Relaxed structures: Fm-3m CaO(100) on F-43m BeSe(100)

5 cells of CaO(100) on 4 of BeSe(100), with [031] along [01-1]; the film is strained by −3.8% and −3.8% in the plane and +2.1% along its normal. The learned potential PET-MAD placed the film on the substrate, for up to three pairs of terminations. DFT then relaxed up to 6 Å on each side of the interface, with the rest of the substrate held and the rest of the film rigid, and the same atoms of each slab alone.

The interface (28 Be, 40 Ca, 40 O and 28 Se atoms), relaxed in r2SCAN+rVV10:
136
Lattice="0 7.291 0 -7.291 0 0 0 0 50.4" pbc="T T F"
Be -5.456 1.825 7.425
Be -1.81 5.47 7.425
Se -1.823 0.169 7.499
Se -1.821 3.479 7.5
Se -5.468 3.814 7.499
Se -5.467 7.125 7.5
Be -7.29 0 8.836
Be -3.644 3.646 8.836
Be 0.001 3.641 8.838
Be -3.645 7.287 8.838
Se -7.284 1.82 10.145
Se -3.651 1.821 10.142
Se -3.639 5.465 10.145
Se -0.005 5.467 10.142
Be -5.468 1.823 11.431
Be -1.823 1.823 11.421
Be -5.468 5.469 11.421
Be -1.822 5.468 11.431
Se -5.468 0 12.705
Se -1.823 0 12.705
Se -5.468 3.646 12.705
Se -1.823 3.646 12.705
Be -3.646 0 13.994
Be 0 0 13.994
Be -3.646 3.646 13.994
Be 0 3.646 13.994
Se -3.646 1.823 15.282
Se 0 1.823 15.282
Se -3.646 5.468 15.282
Se 0 5.468 15.282
Be -5.468 1.823 16.571
Be -1.823 1.823 16.571
Be -5.468 5.468 16.571
Be -1.823 5.468 16.571
Se -5.468 0 17.86
Se -1.823 0 17.86
Se -5.468 3.646 17.86
Se -1.823 3.646 17.86
Be -3.634 0.011 19.145
Be -0.004 0.01 19.139
Be -3.642 3.639 19.138
Be -0.013 3.637 19.145
Se -3.628 5.466 20.397
Se -0.02 5.473 20.398
Se -3.622 1.832 20.456
Se -0.026 1.817 20.457
Be -5.47 5.471 21.627
Be -5.47 1.827 21.689
Be -1.826 5.468 21.716
Be -1.825 1.823 21.808
Se -5.29 3.674 22.947
Se -5.654 7.271 22.944
Se -1.704 3.709 23.113
Se -1.948 7.224 23.114
Be -7.05 4.344 23.947
Be -3.899 6.604 23.949
O -6.953 4.726 25.442
O -4.002 6.23 25.446
Ca -1.832 5.478 25.735
Ca -4.697 3.94 25.77
Ca -6.262 7.017 25.764
Ca -3.244 1.196 25.898
Ca -0.423 2.471 25.901
O -5.48 1.832 26.075
O -1.111 0.353 26.166
O -2.557 3.314 26.167
Ca -5.48 1.832 28.34
O -4.782 4.065 28.308
O -6.178 6.892 28.308
Ca -1.096 0.368 28.381
O -3.304 1.077 28.363
O -0.365 2.589 28.364
Ca -2.572 3.297 28.382
Ca -6.95 4.751 28.377
O -1.834 5.479 28.355
Ca -4.009 6.207 28.373
O -1.105 0.375 30.794
Ca -3.293 1.104 30.794
O -5.48 1.833 30.794
Ca -0.376 2.562 30.794
O -2.564 3.291 30.794
Ca -4.751 4.021 30.794
O -6.938 4.75 30.794
Ca -1.835 5.479 30.794
O -4.022 6.208 30.794
Ca -6.209 6.937 30.794
Ca -1.105 0.375 33.242
O -3.293 1.104 33.242
Ca -5.48 1.833 33.242
O -0.376 2.562 33.242
Ca -2.564 3.291 33.242
O -4.751 4.021 33.242
Ca -6.938 4.75 33.242
O -1.835 5.479 33.242
Ca -4.022 6.208 33.242
O -6.209 6.937 33.242
O -1.105 0.375 35.689
Ca -3.293 1.104 35.689
O -5.48 1.833 35.689
Ca -0.376 2.562 35.689
O -2.564 3.291 35.689
Ca -4.751 4.021 35.689
O -6.938 4.75 35.689
Ca -1.835 5.479 35.689
O -4.022 6.208 35.689
Ca -6.209 6.937 35.689
Ca -1.105 0.375 38.137
O -3.293 1.104 38.137
Ca -5.48 1.833 38.137
O -0.376 2.562 38.137
Ca -2.564 3.291 38.137
O -4.751 4.021 38.137
Ca -6.938 4.75 38.137
O -1.835 5.479 38.137
Ca -4.022 6.208 38.137
O -6.209 6.937 38.137
O -1.105 0.375 40.558
Ca -3.289 1.105 40.575
O -5.479 1.834 40.558
Ca -0.373 2.563 40.575
O -2.563 3.292 40.558
Ca -4.747 4.021 40.575
O -6.938 4.75 40.558
Ca -1.831 5.479 40.575
O -4.021 6.208 40.558
Ca -6.206 6.938 40.575
Ca -1.104 0.373 43.003
O -3.292 1.102 42.957
Ca -5.479 1.831 43.003
O -0.376 2.56 42.957
Ca -2.562 3.289 43.003
O -4.75 4.018 42.957
Ca -6.937 4.747 43.003
O -1.834 5.476 42.957
Ca -4.02 6.205 43.003
O -6.209 6.935 42.957

The strained slab of Fm-3m CaO(100) alone (40 Ca and 40 O atoms), relaxed in r2SCAN+rVV10:
80
Lattice="0 7.291 0 -7.291 0 0 0 0 30.24" pbc="T T F"
O -1.109 0.376 6.625
Ca -3.296 1.105 6.598
O -5.483 1.834 6.625
Ca -0.38 2.563 6.597
O -2.567 3.292 6.625
Ca -4.754 4.021 6.596
O -6.941 4.75 6.625
Ca -1.838 5.479 6.597
O -4.025 6.208 6.625
Ca -6.212 6.938 6.596
Ca -1.109 0.376 9.014
O -3.296 1.105 9.002
Ca -5.484 1.834 9.014
O -0.38 2.563 9.002
Ca -2.567 3.293 9.014
O -4.755 4.022 9.003
Ca -6.942 4.751 9.014
O -1.838 5.48 9.002
Ca -4.026 6.209 9.014
O -6.213 6.938 9.002
O -1.109 0.377 11.446
Ca -3.297 1.106 11.446
O -5.484 1.835 11.446
Ca -0.38 2.564 11.446
O -2.567 3.293 11.446
Ca -4.755 4.022 11.446
O -6.942 4.752 11.446
Ca -1.838 5.481 11.446
O -4.026 6.21 11.446
Ca -6.213 6.939 11.446
Ca -1.109 0.377 13.894
O -3.297 1.106 13.894
Ca -5.484 1.835 13.894
O -0.38 2.564 13.894
Ca -2.567 3.293 13.894
O -4.755 4.022 13.894
Ca -6.942 4.752 13.894
O -1.838 5.481 13.894
Ca -4.026 6.21 13.894
O -6.213 6.939 13.894
O -1.109 0.377 16.341
Ca -3.297 1.106 16.341
O -5.484 1.835 16.341
Ca -0.38 2.564 16.341
O -2.567 3.293 16.341
Ca -4.755 4.022 16.341
O -6.942 4.752 16.341
Ca -1.838 5.481 16.341
O -4.026 6.21 16.341
Ca -6.213 6.939 16.341
Ca -1.109 0.377 18.789
O -3.297 1.106 18.789
Ca -5.484 1.835 18.789
O -0.38 2.564 18.789
Ca -2.567 3.293 18.789
O -4.755 4.022 18.789
Ca -6.942 4.752 18.789
O -1.838 5.481 18.789
Ca -4.026 6.21 18.789
O -6.213 6.939 18.789
O -1.109 0.377 21.21
Ca -3.293 1.107 21.227
O -5.483 1.835 21.21
Ca -0.377 2.565 21.227
O -2.567 3.294 21.21
Ca -4.751 4.023 21.227
O -6.941 4.752 21.21
Ca -1.835 5.481 21.227
O -4.025 6.21 21.21
Ca -6.209 6.94 21.227
O -3.296 1.104 23.609
O -0.38 2.562 23.609
O -4.754 4.02 23.609
O -1.838 5.478 23.609
O -6.212 6.936 23.609
Ca -1.108 0.375 23.655
Ca -5.482 1.833 23.655
Ca -2.566 3.291 23.655
Ca -6.94 4.749 23.655
Ca -4.024 6.207 23.655

The interface (28 Be, 40 Ca, 40 O and 28 Se atoms), relaxed in r2SCAN+rVV10:
136
Lattice="0 7.291 0 -7.291 0 0 0 0 51.84" pbc="T T F"
Se -5.472 -0.001 6.762
Se -1.826 3.645 6.762
Be -3.177 3.644 8.31
Be -0.479 3.645 8.313
Be -6.823 7.29 8.31
Be -4.125 7.29 8.313
Se -3.649 1.822 9.469
Se 0 1.821 9.467
Se -3.645 5.466 9.467
Se -0.004 5.468 9.469
Be -5.47 1.847 10.768
Be -1.824 1.795 10.764
Be -5.47 5.441 10.764
Be -1.825 5.493 10.768
Se -1.822 3.642 12.036
Se -5.468 7.287 12.036
Se -1.822 0 12.058
Se -5.468 3.645 12.058
Be -3.646 0 13.326
Be 0 0 13.326
Be -3.646 3.646 13.326
Be 0 3.646 13.326
Se -3.646 1.823 14.615
Se 0 1.823 14.615
Se -3.646 5.468 14.615
Se 0 5.468 14.615
Be -5.468 1.823 15.904
Be -1.823 1.823 15.904
Be -5.468 5.468 15.904
Be -1.823 5.468 15.904
Se -5.468 0 17.193
Se -1.823 0 17.193
Se -5.468 3.646 17.193
Se -1.823 3.646 17.193
Be -3.646 0 18.482
Be 0 0 18.482
Be -3.646 3.646 18.482
Be 0 3.646 18.482
Se -3.645 1.822 19.757
Se 0 1.822 19.776
Se -3.645 5.468 19.779
Se 0 5.468 19.757
Be -5.443 1.821 21.049
Be -1.847 1.823 21.051
Be -5.494 5.467 21.052
Be -1.796 5.469 21.053
Se -5.451 -0.001 22.355
Se -1.802 0.003 22.358
Se -5.489 3.642 22.353
Se -1.84 3.646 22.356
Be -7.263 0.473 23.521
Be -0.025 3.173 23.52
Be -3.673 4.118 23.512
Be -3.62 6.815 23.515
Se -7.286 1.825 25.073
Se -3.655 5.464 25.059
Ca -1.424 1.066 28.03
Ca -5.797 2.519 28.029
Ca -2.878 3.984 28.041
Ca -4.342 6.894 28.043
O -6.526 0.329 28.09
O -3.61 1.793 28.053
O -0.694 3.258 28.091
O -5.071 4.704 28.1
Ca -7.255 5.439 28.069
O -2.148 6.173 28.1
Ca -6.527 0.338 30.468
O -1.425 1.065 30.454
Ca -3.61 1.793 30.46
O -5.795 2.521 30.454
Ca -0.693 3.248 30.468
O -2.88 3.978 30.454
Ca -5.066 4.707 30.471
O -7.255 5.438 30.46
Ca -2.153 6.169 30.47
O -4.34 6.899 30.454
O -6.526 0.335 32.903
Ca -1.423 1.064 32.903
O -3.61 1.793 32.903
Ca -5.797 2.522 32.903
O -0.694 3.251 32.903
Ca -2.881 3.98 32.903
O -5.068 4.709 32.903
Ca -7.255 5.439 32.903
O -2.152 6.168 32.903
Ca -4.339 6.897 32.903
Ca -6.526 0.335 35.35
O -1.423 1.064 35.35
Ca -3.61 1.793 35.35
O -5.797 2.522 35.35
Ca -0.694 3.251 35.35
O -2.881 3.98 35.35
Ca -5.068 4.709 35.35
O -7.255 5.439 35.35
Ca -2.152 6.168 35.35
O -4.339 6.897 35.35
O -6.526 0.335 37.798
Ca -1.423 1.064 37.798
O -3.61 1.793 37.798
Ca -5.797 2.522 37.798
O -0.694 3.251 37.798
Ca -2.881 3.98 37.798
O -5.068 4.709 37.798
Ca -7.255 5.439 37.798
O -2.152 6.168 37.798
Ca -4.339 6.897 37.798
Ca -6.526 0.335 40.245
O -1.423 1.064 40.245
Ca -3.61 1.793 40.245
O -5.797 2.522 40.245
Ca -0.694 3.251 40.245
O -2.881 3.98 40.245
Ca -5.068 4.709 40.245
O -7.255 5.439 40.245
Ca -2.152 6.168 40.245
O -4.339 6.897 40.245
O -6.526 0.335 42.666
Ca -1.419 1.065 42.683
O -3.609 1.793 42.666
Ca -5.794 2.523 42.683
O -0.693 3.252 42.666
Ca -2.877 3.981 42.683
O -5.068 4.71 42.666
Ca -7.252 5.439 42.683
O -2.151 6.168 42.666
Ca -4.336 6.898 42.683
Ca -6.525 0.333 45.112
O -1.422 1.062 45.065
Ca -3.608 1.791 45.112
O -5.797 2.52 45.065
Ca -0.692 3.249 45.112
O -2.88 3.978 45.065
Ca -5.066 4.707 45.112
O -7.255 5.436 45.065
Ca -2.15 6.165 45.112
O -4.338 6.894 45.065
